Relaxed structures from a DFT study of one Cr atom on free-standing monolayer 1H-MoS2 with three empty S columns about one ring

They can include metastable forms and reference structures, such as a clean host or a free molecule. Learned potentials proposed many of the starting structures, and made any amorphous part.

A slab (CrMo27S48), relaxed in r2SCAN+rVV10:
76
Lattice="14.2758 8.2421 0 -14.2758 8.2421 0 0 0 17" pbc="T T F"
S -0.002 3.356 6.898
S -3.133 3.559 6.94
S 3.13 3.56 6.939
S 6.363 3.673 6.946
S -7.991 6.443 6.946
S -4.773 6.386 6.944
S 4.771 6.386 6.944
S 7.992 6.444 6.948
S -11.319 6.572 6.885
S 11.324 6.575 6.892
S -3.181 9.129 6.927
S -0.001 9.113 6.921
S 3.178 9.129 6.927
S -9.612 9.183 6.941
S -6.355 9.169 6.94
S 6.353 9.169 6.941
S 9.612 9.182 6.943
S -1.599 11.914 6.859
S 1.594 11.914 6.859
S 7.911 11.914 6.947
S -4.703 11.958 6.945
S 4.7 11.957 6.944
S -1.582 6.31 6.951
S 1.58 6.31 6.951
Mo -12.714 7.716 8.383
Mo 12.716 7.709 8.399
Mo -0.003 12.774 8.381
Mo -0.008 1.707 8.506
Mo -1.566 4.437 8.5
Mo 1.564 4.437 8.499
Mo -4.757 4.546 8.495
Mo 4.755 4.546 8.494
Mo -7.972 4.608 8.491
Mo 7.97 4.608 8.491
Mo -6.371 7.332 8.495
Mo -3.17 7.287 8.488
Mo -0.001 7.264 8.481
Mo 3.168 7.287 8.488
Mo 6.369 7.332 8.495
Mo -9.623 7.364 8.478
Mo 9.624 7.364 8.481
Mo -11.228 9.994 8.485
Mo 11.226 9.994 8.488
Mo -7.948 10.084 8.492
Mo -4.742 10.09 8.484
Mo -1.589 10.073 8.452
Mo 1.586 10.073 8.452
Mo 4.74 10.09 8.484
Mo 7.947 10.084 8.493
Mo -3.062 12.911 8.462
Mo 3.058 12.912 8.459
S -3.138 3.552 10.046
S 3.136 3.551 10.045
S -1.579 6.325 10.029
S 1.577 6.324 10.029
S -8.008 6.444 10.036
S -4.768 6.39 10.043
S 4.766 6.39 10.043
S 8.006 6.444 10.037
S -11.41 6.613 10.014
S 11.404 6.609 10.021
S -0.001 9.14 10.004
S -9.618 9.172 10.035
S -6.348 9.175 10.042
S -3.157 9.152 10.026
S 3.154 9.152 10.026
S 6.345 9.175 10.043
S 9.616 9.172 10.038
S -7.91 11.915 10.041
S 7.907 11.916 10.041
S -4.677 11.966 10.014
S -1.526 11.966 10.003
S 1.523 11.968 10.003
S 4.673 11.967 10.013
S -0.002 3.39 10.102
Cr 0.025 14.744 10.141

A slab (CrMo27S48, net moment 2 μB), relaxed in r2SCAN+rVV10:
76
Lattice="14.2758 8.2421 0 -14.2758 8.2421 0 0 0 17" pbc="T T F"
S 0.025 3.333 6.932
S 3.14 3.585 6.944
S -3.195 3.698 6.891
S -4.807 6.441 6.944
S 4.767 6.396 6.945
S -11.349 6.586 6.918
S -3.192 9.134 6.943
S 3.147 9.125 6.943
S -9.612 9.202 6.941
S -6.363 9.207 6.945
S 6.279 9.177 6.939
S 9.442 9.21 6.906
S -1.589 11.883 6.917
S 1.583 11.902 6.905
S -6.413 3.708 6.954
S 6.376 3.703 6.954
S -1.587 6.315 6.968
S 1.573 6.321 6.955
S -8.015 6.472 6.951
S 8.014 6.474 6.96
S 11.519 6.663 6.984
S -0.013 9.105 6.953
S -4.682 11.983 6.961
S 4.669 11.971 6.966
Mo 0.266 1.632 8.499
Mo 3.069 1.788 8.5
Mo -3.389 1.975 8.5
Mo -1.6 4.433 8.5
Mo 1.564 4.459 8.5
Mo -8.002 4.638 8.5
Mo -4.8 4.621 8.5
Mo 4.762 4.569 8.5
Mo 7.989 4.636 8.5
Mo -3.193 7.297 8.5
Mo -0.005 7.26 8.5
Mo 3.164 7.283 8.5
Mo 6.352 7.345 8.5
Mo -9.62 7.397 8.5
Mo -6.395 7.372 8.5
Mo 9.613 7.431 8.5
Mo -12.663 7.699 8.501
Cr 12.243 8.461 8.499
Mo -1.606 10.03 8.5
Mo 1.577 10.04 8.5
Mo -7.952 10.115 8.5
Mo -4.75 10.109 8.5
Mo 4.698 10.093 8.5
Mo 7.839 10.103 8.5
Mo 0.001 12.671 8.5
Mo -3.059 12.906 8.499
Mo 3.048 12.899 8.501
Mo -0.7 14.86 8.495
S -6.413 3.708 10.047
S 6.376 3.703 10.046
S -1.587 6.315 10.032
S 1.573 6.321 10.045
S -8.015 6.473 10.049
S 8.015 6.473 10.039
S 11.522 6.663 10.014
S -0.013 9.105 10.047
S -4.682 11.984 10.038
S 4.669 11.971 10.035
S 0.024 3.332 10.067
S 3.139 3.585 10.056
S -3.194 3.698 10.109
S -4.806 6.441 10.055
S 4.767 6.396 10.055
S -11.347 6.586 10.084
S -3.192 9.134 10.057
S 3.147 9.125 10.058
S -9.612 9.202 10.059
S -6.363 9.208 10.054
S 6.28 9.177 10.061
S 9.443 9.21 10.094
S -1.589 11.883 10.082
S 1.582 11.902 10.096

A slab (CrMo27S48), relaxed in r2SCAN+rVV10:
76
Lattice="14.2758 8.2421 0 -14.2758 8.2421 0 0 0 17" pbc="T T F"
S 0.05 3.386 6.888
S 3.165 3.558 6.943
S -6.366 3.674 6.921
S -3.143 3.656 6.859
S -1.553 6.324 6.946
S 1.602 6.331 6.948
S -4.763 6.42 6.928
S 4.781 6.386 6.942
S 8.022 6.423 6.946
S -11.349 6.551 6.897
S -3.141 9.15 6.942
S 0.016 9.126 6.948
S 3.162 9.147 6.945
S 9.536 9.132 6.859
S -9.61 9.163 6.939
S -6.341 9.171 6.944
S 6.333 9.154 6.928
S -7.895 11.906 6.948
S -4.681 11.931 6.949
S -1.499 11.965 6.944
S 1.534 11.981 6.94
S -2.902 14.752 6.893
S -8.003 6.445 6.951
S 4.692 11.949 6.951
Mo 0.341 1.604 8.384
Mo 11.079 10.086 8.382
Mo -1.222 15.391 8.398
Mo -1.547 4.425 8.461
Mo 1.583 4.458 8.481
Mo 4.777 4.548 8.494
Mo -7.967 4.599 8.481
Mo -4.741 4.569 8.452
Mo -6.363 7.332 8.489
Mo -3.15 7.292 8.485
Mo 0.022 7.266 8.492
Mo 3.182 7.29 8.497
Mo 6.384 7.322 8.485
Mo -9.633 7.368 8.5
Mo 9.668 7.368 8.463
Mo -11.217 9.996 8.486
Mo -7.943 10.076 8.495
Mo -4.723 10.082 8.496
Mo -1.551 10.072 8.494
Mo 1.576 10.081 8.495
Mo 4.744 10.085 8.489
Mo 7.947 10.062 8.452
Mo -6.283 12.83 8.493
Mo -3.069 12.884 8.482
Mo 3.078 12.898 8.5
Mo 0.011 12.956 8.488
Mo 1.496 15.613 8.506
S 0.039 3.284 10.015
S -3.134 3.567 10.004
S 3.152 3.558 10.037
S -6.343 3.661 10.004
S -1.558 6.296 10.014
S 1.594 6.317 10.038
S -7.992 6.435 10.03
S -4.755 6.388 10.027
S 4.79 6.389 10.044
S 8.042 6.442 10.015
S -3.139 9.14 10.043
S 0.015 9.122 10.043
S 3.168 9.149 10.044
S -9.614 9.172 10.046
S -6.341 9.165 10.044
S 6.365 9.165 10.027
S 9.617 9.171 10.004
S -7.893 11.908 10.042
S -4.675 11.943 10.038
S 4.706 11.944 10.03
S -1.506 11.974 10.039
S 1.525 11.98 10.046
S -2.832 14.804 10.021
Cr -1.479 0.876 10.141
S 2.954 14.777 10.103

A slab (CrMo27S48), relaxed in r2SCAN+rVV10:
76
Lattice="14.2758 8.2421 0 -14.2758 8.2421 0 0 0 17" pbc="T T F"
S -0.001 3.411 6.897
Cr 0.001 14.766 6.859
S -3.139 3.571 6.954
S 3.136 3.571 6.955
S -6.369 3.693 6.958
S 6.366 3.693 6.958
S -1.579 6.345 6.971
S 1.577 6.344 6.971
S -4.769 6.41 6.957
S 4.766 6.41 6.957
S -8.008 6.463 6.963
S 8.005 6.463 6.963
S -11.409 6.631 6.982
S 11.405 6.631 6.982
S -9.619 9.192 6.963
S -6.348 9.195 6.957
S -3.157 9.172 6.974
S -0.001 9.159 6.995
S 3.154 9.171 6.974
S 6.345 9.195 6.957
S 9.615 9.192 6.963
S -4.677 11.985 6.986
S -1.525 11.986 6.997
S 1.523 11.986 6.996
S 4.674 11.986 6.986
Mo 0 1.729 8.494
Mo -3.05 1.772 8.513
Mo 3.047 1.772 8.514
Mo -1.567 4.457 8.5
Mo 1.564 4.457 8.5
Mo -7.972 4.628 8.508
Mo -4.757 4.566 8.505
Mo 4.755 4.566 8.505
Mo 7.969 4.627 8.508
Mo -3.171 7.307 8.511
Mo -0.001 7.284 8.518
Mo 3.168 7.307 8.511
Mo -9.625 7.383 8.52
Mo -6.371 7.352 8.504
Mo 6.369 7.352 8.504
Mo 9.622 7.383 8.52
Mo -7.949 10.104 8.507
Mo -4.742 10.109 8.516
Mo -1.589 10.093 8.548
Mo 1.586 10.092 8.548
Mo 4.74 10.109 8.516
Mo 7.946 10.104 8.507
Mo -3.062 12.931 8.539
Mo 3.058 12.931 8.538
Mo -12.717 7.732 8.609
Mo 12.714 7.731 8.608
Mo 0 12.794 8.618
S -1.582 6.33 10.049
S 1.58 6.33 10.049
S -0.001 3.377 10.103
S -3.133 3.579 10.06
S 3.13 3.579 10.061
S -6.365 3.693 10.053
S 6.362 3.692 10.053
S -4.773 6.406 10.056
S 4.771 6.406 10.056
S -7.993 6.463 10.053
S 7.99 6.463 10.053
S -11.323 6.592 10.11
S 11.32 6.593 10.111
S -3.181 9.149 10.073
S -0.001 9.133 10.079
S 3.179 9.148 10.073
S -9.614 9.203 10.057
S -6.355 9.188 10.059
S 6.353 9.188 10.059
S 9.611 9.203 10.057
S -1.598 11.934 10.141
S 1.595 11.933 10.141
S -4.703 11.977 10.055
S 4.7 11.977 10.055

A slab (CrMo27S48), relaxed in r2SCAN+rVV10:
76
Lattice="14.2758 8.2421 0 -14.2758 8.2421 0 0 0 17" pbc="T T F"
S -0.013 3.41 6.926
S -3.137 3.608 6.933
S 3.106 3.594 6.933
S -6.384 3.704 6.916
S 6.349 3.702 6.912
S -4.8 6.417 6.917
S -1.597 6.351 6.948
S 1.563 6.351 6.946
S 4.76 6.414 6.919
S -8.081 6.482 6.917
S 8.031 6.484 6.92
S -0.009 9.125 6.95
S -9.696 9.203 6.929
S -6.386 9.199 6.901
S -3.176 9.155 6.919
S 3.144 9.154 6.929
S 6.342 9.199 6.909
S 9.641 9.22 6.94
S -1.55 11.912 6.902
S 1.535 11.909 6.912
S -4.687 11.982 6.913
S 4.651 11.981 6.921
S -2.765 14.872 6.938
S 2.671 14.885 6.937
Mo -0.271 14.85 7.144
Mo 7.976 4.635 8.449
Mo -6.418 7.362 8.45
Mo -3.053 1.841 8.513
Mo 0.085 1.754 8.54
Mo 2.991 1.816 8.499
Mo -1.59 4.494 8.499
Mo 1.552 4.492 8.495
Mo -8.012 4.636 8.451
Mo -4.784 4.584 8.472
Mo 4.749 4.577 8.471
Mo -3.2 7.315 8.477
Mo -0.017 7.287 8.497
Mo 3.164 7.31 8.482
Mo -9.724 7.395 8.472
Mo 6.373 7.359 8.455
Mo 9.662 7.4 8.48
Mo -7.985 10.107 8.454
Mo -4.761 10.111 8.452
Mo -1.593 10.069 8.49
Mo 1.567 10.066 8.504
Mo 4.725 10.109 8.463
Mo 7.94 10.11 8.462
Mo 0.011 12.806 8.472
Mo -3.054 12.904 8.464
Mo 3.02 12.904 8.473
Mo -12.85 7.754 8.642
Cr 12.631 7.824 8.686
S 3.127 3.606 10.047
S -6.401 3.704 10.005
S 6.367 3.695 10.001
S -4.823 6.426 10.014
S -1.613 6.363 10.037
S 1.576 6.358 10.037
S 4.782 6.415 10.018
S -8.061 6.482 9.987
S 8.01 6.476 9.995
S -0.019 9.136 10.048
S -9.66 9.204 10.012
S -6.385 9.196 9.998
S -3.204 9.163 10.025
S 3.172 9.154 10.036
S 6.344 9.193 10.009
S 9.598 9.211 10.028
S -4.7 11.975 9.986
S 4.67 11.978 9.995
S -0.007 3.442 10.099
S -3.164 3.626 10.058
S 11.302 6.546 10.062
S -1.568 11.95 10.051
S 1.562 11.945 10.088
S 2.885 14.8 10.08
